Relaxed structures: F-43m LiAlGe(100) on C2/m Ga2O3(100)

4 cells of LiAlGe(100) on 4 of Ga2O3(100), with [01-1] along [021]; the film is strained by +2.1% and −2.4% in the plane and +0.2% along its normal. The learned potential PET-MAD placed the film on the substrate, for up to three pairs of terminations. DFT then relaxed up to 6 Å on each side of the interface, with the rest of the substrate held and the rest of the film rigid, and the same atoms of each slab alone.

The interface (32 Al, 64 Ga, 32 Ge, 32 Li and 96 O atoms), relaxed in r2SCAN+rVV10:
256
Lattice="6.0793 5.807 0 -6.0793 5.807 0 0 0 61.44" pbc="T T F"
O -4.56 4.522 6.839
O -1.52 4.522 6.839
O 1.52 4.522 6.839
O 4.559 4.522 6.839
O -4.562 7.026 6.821
O -1.522 7.026 6.821
O 1.518 7.026 6.821
O 4.557 7.026 6.821
Ga -3.042 5.777 7.098
Ga -0.002 5.777 7.098
Ga 3.038 5.777 7.098
Ga -0.002 11.584 7.098
Ga -1.52 2.866 7.699
Ga 1.519 2.866 7.699
Ga -1.52 8.673 7.699
Ga 1.519 8.673 7.699
O 0 2.854 8.761
O -3.04 8.661 8.761
O 0 8.661 8.761
O 3.039 8.661 8.761
O -3.04 5.8 8.989
O 0 5.8 8.989
O 3.04 5.8 8.989
O 0 11.607 8.989
Ga -4.559 5.769 10.003
Ga -1.52 5.769 10.003
Ga 1.52 5.769 10.003
Ga 4.559 5.769 10.003
Ga -3.042 2.958 10.709
Ga -0.002 2.958 10.709
Ga 3.038 2.958 10.709
Ga -0.002 8.765 10.709
O -1.522 4.153 10.844
O 1.518 4.153 10.844
O -1.522 9.96 10.844
O 1.518 9.96 10.844
O -1.521 1.573 10.914
O 1.519 1.573 10.914
O -1.521 7.38 10.914
O 1.519 7.38 10.914
O 0 2.749 12.733
O -3.04 8.556 12.733
O 0 8.556 12.733
O 3.04 8.556 12.733
O 0 0.141 12.821
O -3.04 5.948 12.821
O 0 5.948 12.821
O 3.04 5.948 12.821
Ga -4.559 7.16 12.901
Ga -1.52 7.16 12.901
Ga 1.52 7.16 12.901
Ga 4.559 7.16 12.901
Ga -3.04 4.341 13.708
Ga 0 4.341 13.708
Ga 3.04 4.341 13.708
Ga 0 10.148 13.708
O -1.52 4.299 14.747
O 1.52 4.299 14.747
O -1.52 10.106 14.747
O 1.52 10.106 14.747
O -1.52 1.485 14.831
O 1.52 1.485 14.831
O -1.52 7.292 14.831
O 1.52 7.292 14.831
Ga 0 1.442 15.87
Ga -3.04 7.249 15.87
Ga 0 7.249 15.87
Ga 3.04 7.249 15.87
Ga -4.559 4.431 16.677
Ga -1.52 4.431 16.677
Ga 1.52 4.431 16.677
Ga 4.559 4.431 16.677
O -3.04 3.035 16.845
O 0 3.035 16.845
O 3.04 3.035 16.845
O -3.04 5.643 16.757
O 0 5.643 16.757
O 3.04 5.643 16.757
O 0 8.842 16.845
O 0 11.45 16.757
O -1.52 4.206 18.674
O 1.52 4.206 18.674
O -1.52 10.013 18.674
O 1.52 10.013 18.674
O -1.52 1.599 18.762
O 1.52 1.599 18.762
Ga 0 2.811 18.842
O -1.52 7.405 18.762
O 1.52 7.405 18.762
Ga -3.04 8.618 18.842
Ga 0 8.618 18.842
Ga 3.04 8.618 18.842
Ga -4.559 5.799 19.65
Ga -1.52 5.799 19.65
Ga 1.52 5.799 19.65
Ga 4.559 5.799 19.65
O -3.04 5.756 20.689
O 0 5.756 20.689
O 3.04 5.756 20.689
O 0 11.563 20.689
O -3.04 2.943 20.772
O 0 2.943 20.772
O 3.04 2.943 20.772
O 0 8.749 20.772
Ga -1.52 2.9 21.811
Ga 1.52 2.9 21.811
Ga -1.52 8.707 21.811
Ga 1.52 8.707 21.811
Ga 0 0.081 22.619
Ga -3.04 5.888 22.619
Ga 0 5.888 22.619
Ga 3.04 5.888 22.619
O -4.559 7.1 22.699
O -1.52 7.1 22.699
O 1.52 7.1 22.699
O 4.559 7.1 22.699
O -4.559 4.492 22.787
O -1.52 4.492 22.787
O 1.52 4.492 22.787
O 4.559 4.492 22.787
O -3.023 5.678 24.619
O -0.001 5.686 24.63
O 3.031 5.651 24.607
O 0.002 11.451 24.596
O 3.043 3.044 24.705
O -3.042 3.067 24.677
O 0.013 3.076 24.652
O -0.02 8.836 24.74
Ga -1.513 4.278 24.767
Ga 1.523 4.275 24.777
Ga -1.529 10.055 24.789
Ga 1.507 10.05 24.758
Ga 0.039 1.457 25.49
Ga 2.991 7.262 25.549
Ga -3.01 7.257 25.606
Ga 0.031 7.248 25.682
O -1.503 1.435 26.471
O 1.518 1.462 26.593
O 4.51 4.347 26.735
O -4.572 4.406 26.652
O -1.491 4.406 26.695
O 1.494 4.369 26.708
O -1.525 7.207 26.718
O 1.559 7.204 26.684
Ga -3.048 4.359 27.665
Ga -0.003 10.163 27.717
Ga -0.002 4.277 27.753
Ga 2.988 4.465 27.768
Ga 4.551 7.206 28.332
Ga -4.627 7.163 28.509
O -0.067 0.153 28.633
O -2.881 2.798 28.631
Ga -1.375 7.272 28.614
O 0.137 8.547 28.56
O -0.054 2.673 28.692
O -3.244 5.847 28.742
O 3.094 6.037 28.704
O 2.784 2.909 28.801
Ga 1.695 7.42 28.831
O 0.065 5.779 28.858
Li -3.596 4.982 30.447
Li -0.268 2.76 30.522
Al -2.612 8.447 30.487
Al -0.35 6.089 30.634
Ge 1.565 7.395 31.521
Ge 4.597 4.456 31.673
Ge -4.449 7.332 31.756
Ge -1.5 4.401 31.886
Al 3.08 5.932 33.016
Al 0.09 8.844 33.035
Li 0.039 0.074 33.149
Li -3.075 2.952 33.11
Al -2.954 5.91 33.249
Li 0.125 5.936 33.249
Al 0.104 3.026 33.258
Li 3.094 3.02 33.303
Ge -1.466 1.552 34.684
Ge -4.501 4.453 34.711
Ge 1.627 4.494 34.721
Ge -1.423 7.405 34.711
Al 0.081 0.122 36.178
Al -2.958 3.025 36.178
Li 0.081 3.025 36.178
Al 3.121 3.025 36.178
Li -2.958 5.929 36.178
Al 0.081 5.929 36.178
Li 3.121 5.929 36.178
Li 0.081 8.832 36.178
Ge 1.601 1.574 37.669
Ge -1.438 4.477 37.669
Ge 4.641 4.477 37.669
Ge 1.601 7.381 37.669
Li 0.081 0.122 39.16
Li -2.958 3.025 39.16
Al 0.081 3.025 39.16
Li 3.121 3.025 39.16
Al -2.958 5.929 39.16
Li 0.081 5.929 39.16
Al 3.121 5.929 39.16
Al 0.081 8.832 39.16
Ge -1.438 1.574 40.651
Ge -4.478 4.477 40.651
Ge 1.601 4.477 40.651
Ge -1.438 7.38 40.651
Al 0.081 0.122 42.141
Al -2.958 3.025 42.141
Li 0.081 3.025 42.141
Al 3.121 3.025 42.141
Li -2.958 5.929 42.141
Al 0.081 5.929 42.141
Li 3.121 5.929 42.141
Li 0.081 8.832 42.141
Ge 1.601 1.574 43.632
Ge -1.438 4.477 43.632
Ge 4.641 4.477 43.632
Ge 1.601 7.381 43.632
Li 0.081 0.122 45.123
Li -2.958 3.025 45.123
Al 0.081 3.025 45.123
Li 3.121 3.025 45.123
Al -2.958 5.929 45.123
Li 0.081 5.929 45.123
Al 3.121 5.929 45.123
Al 0.081 8.832 45.123
Ge -1.438 1.574 46.613
Ge -4.478 4.477 46.613
Ge 1.601 4.477 46.613
Ge -1.438 7.38 46.613
Al 0.081 0.122 48.104
Al -2.958 3.025 48.104
Li 0.081 3.025 48.104
Al 3.121 3.025 48.104
Li -2.958 5.929 48.104
Al 0.081 5.929 48.104
Li 3.121 5.929 48.104
Li 0.081 8.832 48.104
Ge 4.644 4.477 49.51
Ge 1.605 7.38 49.514
Ge 1.605 1.572 49.667
Ge -1.436 4.474 49.666
Al 3.131 5.928 50.916
Al 0.088 8.835 50.913
Li 0.145 0.147 51.093
Li 3.073 2.993 51.091
Li -2.895 3.05 51.096
Li 0.033 5.894 51.084
Al 0.087 3.022 51.319
Al -2.953 5.926 51.319
Al 1.603 7.373 52.648
Al 4.651 4.472 52.658
Ge 1.785 4.676 52.756
Ge 4.471 7.174 52.76
Ge -1.252 7.579 52.755
Ge 1.431 10.076 52.761
Li 3.127 5.925 54.576
Li 0.092 8.822 54.58

The strained slab of F-43m LiAlGe(100) alone (32 Al, 32 Ge and 32 Li atoms), relaxed in r2SCAN+rVV10:
96
Lattice="6.0793 5.807 0 -6.0793 5.807 0 0 0 38.4" pbc="T T F"
Al -0.48 6.484 7.288
Al -2.379 8.264 7.288
Li -1.416 1.562 7.462
Li -4.476 4.471 7.524
Ge 1.586 1.522 8.136
Ge 1.635 7.418 8.135
Ge -1.451 4.389 8.151
Ge 4.675 4.55 8.151
Al 0.125 3.035 9.636
Al -2.913 5.934 9.635
Al 3.094 5.902 9.633
Al 0.052 8.809 9.635
Li -2.981 3.028 9.687
Li -5.956 5.91 9.691
Li 3.096 3.051 9.803
Li 0.127 5.89 9.803
Ge -1.432 1.564 11.189
Ge -4.471 4.467 11.216
Ge 1.608 4.468 11.237
Ge -1.432 7.371 11.246
Al 0.087 0.112 12.69
Al -2.953 3.015 12.69
Li 0.087 3.015 12.69
Al 3.127 3.015 12.69
Li -2.953 5.919 12.69
Al 0.087 5.919 12.69
Li 3.127 5.919 12.69
Li 0.087 8.822 12.69
Ge 1.607 1.563 14.181
Ge -1.433 4.467 14.181
Ge 4.647 4.467 14.181
Ge 1.607 7.37 14.181
Li 0.087 0.112 15.671
Li -2.953 3.015 15.671
Al 0.087 3.015 15.671
Li 3.127 3.015 15.671
Al -2.953 5.919 15.671
Li 0.087 5.919 15.671
Al 3.127 5.919 15.671
Al 0.087 8.822 15.671
Ge -1.433 1.563 17.162
Ge -4.472 4.467 17.162
Ge 1.607 4.467 17.162
Ge -1.433 7.37 17.162
Al 0.087 0.112 18.653
Al -2.953 3.015 18.653
Li 0.087 3.015 18.653
Al 3.127 3.015 18.653
Li -2.953 5.919 18.653
Al 0.087 5.919 18.653
Li 3.127 5.919 18.653
Li 0.087 8.822 18.653
Ge 1.607 1.563 20.143
Ge -1.433 4.467 20.143
Ge 4.647 4.467 20.143
Ge 1.607 7.37 20.143
Li 0.087 0.112 21.634
Li -2.953 3.015 21.634
Al 0.087 3.015 21.634
Li 3.127 3.015 21.634
Al -2.953 5.919 21.634
Li 0.087 5.919 21.634
Al 3.127 5.919 21.634
Al 0.087 8.822 21.634
Ge -1.433 1.563 23.125
Ge -4.472 4.467 23.125
Ge 1.607 4.467 23.125
Ge -1.433 7.37 23.125
Al 0.087 0.112 24.615
Al -2.953 3.015 24.615
Li 0.087 3.015 24.615
Al 3.127 3.015 24.615
Li -2.953 5.919 24.615
Al 0.087 5.919 24.615
Li 3.127 5.919 24.615
Li 0.087 8.822 24.615
Ge 4.649 4.467 26.021
Ge 1.611 7.37 26.025
Ge 1.611 1.561 26.178
Ge -1.43 4.464 26.178
Al 3.137 5.918 27.427
Al 0.094 8.825 27.424
Li -2.889 3.04 27.607
Li 3.079 2.983 27.603
Li -5.929 5.944 27.605
Li 0.039 5.883 27.595
Al 0.092 3.012 27.831
Al -2.947 5.916 27.83
Al 4.657 4.462 29.169
Al 1.608 7.363 29.159
Ge 1.791 4.665 29.267
Ge 4.477 7.164 29.272
Ge -1.247 7.569 29.266
Ge 1.436 10.065 29.272
Li 3.133 5.915 31.088
Li 0.098 8.812 31.091
